Relaxed surfaces of Y2HfSe2N2 (I41/acd)

Miller indices refer to the conventional cell with roughly a = 5.8 Å, c = 30.6 Å. A slab's termination, or an adsorbate's site, needn't be the most stable one. Unless it was free, the lattice is the bulk crystal's, which may come from another functional.

A (001) slab (4 Hf, 8 N, 8 Se and 8 Y atoms), relaxed in r2SCAN:
28
Lattice="5.8584 0 0 0 5.8584 0 0 0 28.3077" pbc="T T F"
Se 0 1.465 7.616
Se 2.929 4.394 7.616
Y 2.929 1.465 8.653
Y 0 4.394 8.653
N 1.866 0.402 10.346
Hf 0 1.465 10.323
N 3.992 2.527 10.346
N 1.063 3.331 10.346
Hf 2.929 4.394 10.323
N 4.795 5.457 10.346
Y 2.929 1.465 12.081
Y 0 4.394 12.081
Se 0 1.465 13.035
Se 2.929 4.394 13.035
Se 2.929 1.465 15.273
Se 0 4.394 15.273
Y 0 1.465 16.227
Y 2.929 4.394 16.227
N 4.795 0.402 17.961
Hf 2.929 1.465 17.985
N 1.063 2.527 17.961
N 3.992 3.331 17.961
Hf 0 4.394 17.985
N 1.866 5.457 17.961
Y 0 1.465 19.655
Y 2.929 4.394 19.655
Se 2.929 1.465 20.692
Se 0 4.394 20.692

A (100) slab (16 Hf, 32 N, 32 Se and 32 Y atoms), relaxed in r2SCAN:
112
Lattice="5.8584 0 0 0 30.4982 0 0 0 26.2184" pbc="T T F"
N 2.306 3.81 7.825
N 3.552 11.439 7.825
N 0.623 19.059 7.825
N 5.236 26.689 7.825
Se 4.416 1.173 8.622
Se 4.412 6.448 8.622
Se 1.446 8.801 8.622
Se 1.442 14.076 8.622
Se 4.371 16.422 8.622
Se 4.376 21.697 8.622
Se 1.483 24.05 8.622
Se 1.487 29.325 8.622
Hf 4.093 3.811 8.735
Hf 1.766 11.438 8.735
Hf 4.695 19.06 8.735
Hf 1.163 26.688 8.735
Y 1.367 2.109 8.811
Y 1.366 5.51 8.811
Y 4.493 9.739 8.811
Y 4.491 13.14 8.811
Y 1.562 17.359 8.811
Y 1.563 20.76 8.811
Y 4.295 24.988 8.811
Y 4.296 28.389 8.811
N 0.241 3.811 9.839
N 5.618 11.439 9.839
N 2.689 19.06 9.839
N 3.17 26.688 9.839
N 3.229 3.812 10.551
N 2.629 11.438 10.551
N 5.558 19.061 10.551
N 0.3 26.687 10.551
Y 4.403 2.065 11.552
Y 4.405 5.559 11.552
Y 1.453 9.69 11.552
Y 1.455 13.185 11.552
Y 4.384 17.314 11.552
Y 4.383 20.809 11.552
Y 1.476 24.939 11.552
Y 1.474 28.434 11.552
Se 1.472 1.122 11.684
Hf 1.379 3.812 11.704
Se 1.473 6.501 11.683
Se 4.386 8.748 11.683
Hf 4.48 11.437 11.704
Se 4.386 14.127 11.684
Se 1.457 16.372 11.684
Hf 1.55 19.061 11.704
Se 1.456 21.75 11.683
Se 4.402 23.997 11.683
Hf 4.308 26.687 11.704
Se 4.401 29.376 11.684
N 5.363 3.812 12.684
N 0.495 11.437 12.684
N 3.424 19.061 12.684
N 2.434 26.686 12.684
N 2.434 3.812 13.535
N 3.424 11.437 13.535
N 0.495 19.061 13.535
N 5.363 26.686 13.535
Se 4.401 1.122 14.534
Hf 4.308 3.812 14.515
Se 4.402 6.501 14.536
Se 1.456 8.748 14.536
Hf 1.55 11.437 14.515
Se 1.457 14.127 14.534
Se 4.386 16.372 14.534
Hf 4.48 19.061 14.515
Se 4.386 21.75 14.536
Se 1.473 23.997 14.536
Hf 1.379 26.687 14.515
Se 1.472 29.376 14.534
Y 1.474 2.065 14.666
Y 1.476 5.559 14.667
Y 4.383 9.69 14.667
Y 4.384 13.185 14.666
Y 1.455 17.314 14.666
Y 1.453 20.809 14.667
Y 4.405 24.939 14.667
Y 4.403 28.434 14.666
N 0.3 3.812 15.668
N 5.558 11.438 15.668
N 2.629 19.061 15.668
N 3.229 26.687 15.668
N 3.17 3.811 16.379
N 2.689 11.439 16.379
N 5.618 19.06 16.379
N 0.241 26.688 16.379
Y 4.296 2.109 17.407
Y 4.295 5.51 17.408
Y 1.563 9.739 17.408
Y 1.562 13.14 17.407
Y 4.491 17.359 17.407
Y 4.493 20.76 17.408
Y 1.366 24.988 17.408
Y 1.367 28.389 17.407
Hf 1.163 3.811 17.483
Hf 4.695 11.438 17.483
Hf 1.766 19.06 17.483
Hf 4.093 26.688 17.483
Se 1.487 1.173 17.596
Se 1.483 6.448 17.596
Se 4.376 8.801 17.596
Se 4.371 14.076 17.596
Se 1.442 16.422 17.596
Se 1.446 21.697 17.596
Se 4.412 24.05 17.596
Se 4.416 29.325 17.596
N 5.236 3.81 18.394
N 0.623 11.439 18.394
N 3.552 19.059 18.394
N 2.306 26.689 18.394

A (211) slab (16 Hf, 32 N, 32 Se and 32 Y atoms), relaxed in r2SCAN:
112
Lattice="13.0997 0 0 3.9299 15.3053 0 0 0 26.0991" pbc="T T F"
Se 4.598 6.232 7.539
Se 4.945 1.343 8.097
Y 4.816 9.113 8.259
Hf 5.3 3.856 8.375
N 7.777 11.233 8.406
N 13.713 12.076 8.687
Y 9.155 12.831 8.741
Se 16.045 14.434 8.665
Y 12.249 2.083 8.786
Se 15.251 9.028 8.753
Hf 15.695 11.824 8.909
N 0.987 3.444 9.059
N 4.619 11.029 9.104
Se 9.184 6.64 9.219
N 10.595 11.235 9.334
N 6.968 3.984 9.4
Y 2.436 5.491 9.41
Y 9.009 9.696 9.37
Se 9.031 1.335 9.544
Hf 9.173 4.035 9.604
Y 12.736 10.466 9.661
Y 2.623 2.069 9.76
Se 6.572 14.275 9.796
N 11.181 3.599 9.861
N 3.985 3.929 9.868
Hf 6.439 11.644 9.889
Y 13.286 13.724 10.016
Se 13.08 6.746 10.506
Se 6.419 8.825 10.541
Hf 13.047 4.181 10.816
Y 6.672 5.822 10.81
Y 6.549 2.268 10.933
N 15.646 11.983 10.91
Se 10.382 14.403 11.013
N 8.333 11.622 11.196
Y 3.995 13.727 11.35
Se 13.182 1.375 11.354
N 12.64 11.944 11.434
Y 3.924 10.258 11.509
Hf 10.512 11.79 11.455
N 8.97 4.24 11.57
Se 3.908 6.84 11.769
Se 10.462 9.075 11.817
N 1.789 4.255 11.901
Y 10.486 6.082 11.898
N 5.44 11.936 11.904
Y 10.507 2.512 12.086
Hf 3.941 4.195 12.116
N 6.058 4.172 12.248
Se 3.927 1.484 12.26
Y 7.729 13.458 12.429
N 11.857 4.296 12.561
Hf 14.359 11.921 12.619
Se 14.404 14.647 12.628
Se 14.417 9.287 12.818
Y 7.848 10.091 12.899
Y 14.422 6.111 13.2
Se 7.853 6.915 13.281
Se 7.866 1.555 13.471
Hf 7.911 4.281 13.48
N 10.412 11.906 13.538
Y 1.441 2.744 13.67
Se 5.243 14.719 13.839
N 3.112 12.03 13.851
Hf 5.229 12.007 13.983
Y 11.763 13.691 14.013
N 3.73 4.267 14.195
Y 11.784 10.12 14.201
N 7.381 11.947 14.198
Se 11.808 7.128 14.282
Se 5.262 9.362 14.33
N 13.3 11.962 14.529
Hf 11.758 4.412 14.644
Y 5.246 5.944 14.59
Y 5.175 2.475 14.749
N 9.63 4.258 14.665
Se 9.087 14.827 14.745
N 13.937 4.58 14.903
Se 11.887 1.799 15.087
N 6.624 4.219 15.189
Y 15.721 13.934 15.166
Y 15.598 10.381 15.289
Hf 9.223 12.021 15.283
Se 2.75 7.378 15.558
Se 9.19 9.456 15.593
Y 8.984 2.478 16.083
Hf 2.731 4.558 16.21
N 5.185 12.273 16.231
N 11.089 12.603 16.238
Se 2.598 1.927 16.303
Y 6.547 14.133 16.339
Y 9.533 5.736 16.438
Hf 13.096 12.167 16.496
Se 13.238 14.867 16.555
Y 13.261 6.506 16.729
Y 6.734 10.711 16.689
N 15.302 12.218 16.699
N 11.674 4.967 16.765
Se 13.085 9.562 16.88
N 4.55 5.173 16.995
N 8.182 12.758 17.04
Hf 6.575 4.378 17.19
Se 7.019 7.174 17.346
Y 10.02 14.119 17.313
Se 6.224 1.768 17.434
Y 13.115 3.371 17.358
N 8.557 4.126 17.412
N 1.393 4.97 17.693
Hf 3.87 12.347 17.724
Y 4.353 7.089 17.84
Se 4.225 14.859 18.002
Se 4.572 9.97 18.56

A (103) slab (12 Hf, 24 N, 24 Se and 24 Y atoms), relaxed in r2SCAN:
84
Lattice="5.8584 0 0 -2.9292 17.5999 0 0 0 34.4844" pbc="T T F"
Se -1.516 15.956 7.663
N 3.534 1.078 8.31
Y 1.56 16.739 8.326
Hf 1.749 0.577 9.075
N 5.599 0.056 10.039
Y 4.481 2.044 10.027
Se 1.456 14.331 10.185
Se 1.455 2.888 10.352
Y -1.481 15.226 10.588
N -0.317 17.221 10.619
Se 4.429 4.801 11.461
Hf 1.535 16.648 11.594
Y 1.375 5.455 12.127
N 2.309 7.424 12.109
Y 1.46 0.577 12.403
N -2.465 16.11 12.435
Se -1.456 12.866 12.537
Hf 4.097 6.985 12.893
Se 4.407 1.366 12.975
Y 1.49 13.741 13.223
N 0.476 15.753 13.19
Y 1.366 8.391 13.806
N 0.239 6.401 13.871
Hf -1.41 15.13 13.996
Se -1.426 9.287 14.095
Se 1.514 3.199 14.151
Y 4.455 4.09 14.465
N 3.239 6.079 14.478
Se 1.501 11.291 15.04
N 2.616 14.635 15.01
Y 1.518 16.661 15.005
Se -1.424 17.445 15.43
Hf 1.405 5.513 15.501
Y -1.434 12.066 15.522
N -0.322 14.072 15.531
Y 4.396 7.07 16.216
N -0.471 5.012 16.347
Hf 1.5 13.56 16.537
Se 4.428 1.785 16.568
Se 1.463 7.862 16.785
N 2.458 4.663 17.125
Y 1.481 2.594 17.196
Y -1.481 15.055 17.289
N 3.4 12.986 17.359
Se -1.463 9.787 17.7
Hf 4.359 4.089 17.947
Se 1.43 15.864 17.916
N 0.471 12.638 18.138
Y 1.462 10.58 18.269
N 0.322 3.577 18.953
Y 1.434 5.583 18.963
Hf -1.405 12.136 18.984
Se 1.424 0.205 19.055
Se 4.358 6.359 19.444
Y 4.34 0.988 19.479
N 3.242 3.015 19.475
N 2.62 11.57 20.006
Y 1.404 13.56 20.02
Se -1.514 14.45 20.334
Se 1.426 8.362 20.39
Hf 1.41 2.52 20.489
N -0.239 11.249 20.614
Y -1.366 9.259 20.678
N 5.382 1.896 21.294
Y 4.369 3.908 21.262
Se 1.451 16.283 21.509
Hf 1.762 10.665 21.591
Se 1.456 4.783 21.947
N 2.465 1.54 22.049
Y -1.46 17.072 22.081
N 3.55 10.226 22.376
Y -1.375 12.195 22.357
Hf 4.324 1.001 22.89
Se 1.429 12.848 23.024
N 0.317 0.429 23.865
Y 1.481 2.423 23.896
Se -1.455 14.761 24.133
Se 4.402 3.319 24.3
N 0.26 17.594 24.445
Y 1.378 15.605 24.458
Hf -1.749 17.073 25.409
Y 4.299 0.91 26.159
N 2.324 16.571 26.174
Se 1.516 1.694 26.821

A (101) slab (8 Hf, 16 N, 16 Se and 16 Y atoms), relaxed in r2SCAN:
56
Lattice="5.8584 0 0 -2.9292 15.5279 0 0 0 27.4606" pbc="T T F"
N 3.474 12.218 7.808
Se 1.294 9.426 7.977
Y -1.438 10.394 8.454
Hf 1.685 11.933 8.671
Y -1.447 13.672 9.138
Se 1.378 14.544 9.16
N 3.494 3.924 9.323
Se 1.369 1.221 9.561
N -0.311 11.798 9.801
Y 4.421 2.063 9.973
Hf 1.706 3.767 10.208
N 2.563 11.435 10.418
Y 4.439 5.384 10.627
Se 1.376 6.344 10.602
Se -1.537 8.612 10.921
Y 1.391 9.51 11.019
N -0.296 3.519 11.313
Hf -1.465 11.264 11.59
Y 1.339 12.95 11.754
N 2.565 3.415 11.996
Se -1.592 13.886 12.142
N 0.421 10.982 12.506
Se 4.273 0.562 12.607
Y 1.346 1.51 12.604
Hf 4.4 3.191 13.149
Y 1.402 4.92 13.325
N 3.356 10.88 13.372
Se 4.336 5.836 13.624
Se 1.407 8.034 13.837
N 0.427 2.99 14.088
Y -1.528 8.95 14.136
Hf 1.47 10.679 14.311
Y -1.583 12.361 14.857
Se 1.344 13.308 14.854
N 3.35 2.888 14.955
Se -1.592 15.513 15.318
N -0.364 10.455 15.465
Y 4.268 0.92 15.707
Hf 1.464 2.606 15.871
N 2.633 10.351 16.148
Y 4.321 4.36 16.442
Se 1.392 5.258 16.54
Y 1.509 8.486 16.833
Se 4.305 7.526 16.859
N -0.366 2.435 17.042
Hf -1.224 10.103 17.252
Y 1.492 11.808 17.488
N 2.618 2.072 17.66
Se -1.561 12.649 17.9
N 0.565 9.946 18.138
Y 1.482 0.199 18.323
Se 1.378 14.854 18.301
Hf 4.614 1.937 18.789
Y 1.491 3.476 19.006
Se 4.223 4.444 19.484
N 0.544 1.652 19.652

A (102) slab (16 Hf, 32 N, 32 Se and 32 Y atoms), relaxed in r2SCAN:
112
Lattice="5.8584 0 0 0 32.6714 0 0 0 25.4921" pbc="T T F"
Se 4.469 2.363 7.558
Se 4.474 10.53 7.558
Se 4.319 18.699 7.558
Se 4.314 26.866 7.558
N 2.28 5.116 7.875
N 2.284 13.285 7.874
N 0.649 21.452 7.875
N 0.645 29.62 7.874
Y 1.338 3.211 8.21
Y 1.342 11.379 8.211
Y 1.592 19.547 8.21
Y 1.588 27.715 8.211
Hf 4.075 4.714 8.67
Hf 4.078 12.882 8.67
Hf 4.713 21.049 8.67
Hf 4.71 29.218 8.67
Y 1.35 6.301 9.445
Y 1.353 14.469 9.445
Y 1.579 22.637 9.445
Y 1.576 30.805 9.445
Se 4.403 7.176 9.576
Se 4.404 15.344 9.577
Se 4.384 23.511 9.576
Se 4.384 31.679 9.577
N 0.214 4.352 9.781
N 0.216 12.52 9.779
N 2.715 20.688 9.781
N 2.713 28.856 9.779
N 3.204 3.957 10.331
N 3.203 12.126 10.33
N 5.584 20.292 10.331
N 5.584 28.461 10.33
Se 1.479 1.096 10.36
Se 1.483 9.264 10.362
Se 1.45 17.432 10.36
Se 1.446 25.6 10.362
Y 4.417 1.967 10.567
Y 4.416 10.136 10.566
Y 4.371 18.302 10.567
Y 4.371 26.472 10.566
Hf 1.393 3.575 11.48
Hf 1.391 11.745 11.48
Hf 1.536 19.911 11.48
Hf 1.538 28.081 11.48
Y 4.426 5.206 11.892
Y 4.423 13.375 11.894
Y 4.361 21.542 11.892
Y 4.364 29.711 11.894
N 5.355 3.153 12.317
N 5.354 11.322 12.316
N 3.432 19.488 12.317
N 3.434 27.658 12.316
Se 1.498 6.062 12.451
Se 1.488 14.23 12.452
Se 1.431 22.398 12.451
Se 1.442 30.566 12.452
Se 4.417 0.005 13.041
Se 4.427 8.173 13.041
Se 4.371 16.34 13.041
Se 4.361 24.508 13.041
N 2.425 2.912 13.176
N 2.426 11.082 13.175
N 0.505 19.248 13.176
N 0.503 27.418 13.175
Y 1.494 0.86 13.598
Y 1.497 9.028 13.6
Y 1.435 17.196 13.598
Y 1.432 25.364 13.6
Hf 4.32 2.49 14.012
Hf 4.322 10.659 14.012
Hf 4.467 18.826 14.012
Hf 4.465 26.995 14.012
Y 1.487 4.098 14.926
Y 1.488 12.268 14.926
Y 1.442 20.434 14.926
Y 1.442 28.604 14.926
Se 4.412 4.971 15.13
Se 4.409 13.138 15.132
Se 4.375 21.306 15.13
Se 4.379 29.474 15.132
N 0.274 2.109 15.162
N 0.275 10.278 15.162
N 2.655 18.445 15.162
N 2.654 26.614 15.162
N 3.145 1.714 15.713
N 3.143 9.883 15.711
N 5.642 18.05 15.713
N 5.644 26.218 15.711
Se 1.474 7.059 15.916
Se 1.454 15.227 15.915
Se 1.455 23.395 15.916
Se 1.475 31.562 15.915
Y 4.279 7.934 16.047
Y 4.505 16.101 16.047
Y 4.509 24.269 16.047
Y 4.283 32.437 16.047
Hf 1.149 1.353 16.823
Hf 1.145 9.521 16.822
Hf 1.78 17.689 16.823
Hf 1.784 25.857 16.822
Y 4.271 2.856 17.281
Y 4.267 11.023 17.282
Y 4.517 19.191 17.281
Y 4.521 27.359 17.282
N 5.213 0.95 17.618
N 5.21 9.118 17.617
N 3.575 17.286 17.618
N 3.578 25.454 17.617
Se 1.544 3.704 17.934
Se 1.539 11.872 17.934
Se 1.385 20.04 17.934
Se 1.39 28.207 17.934
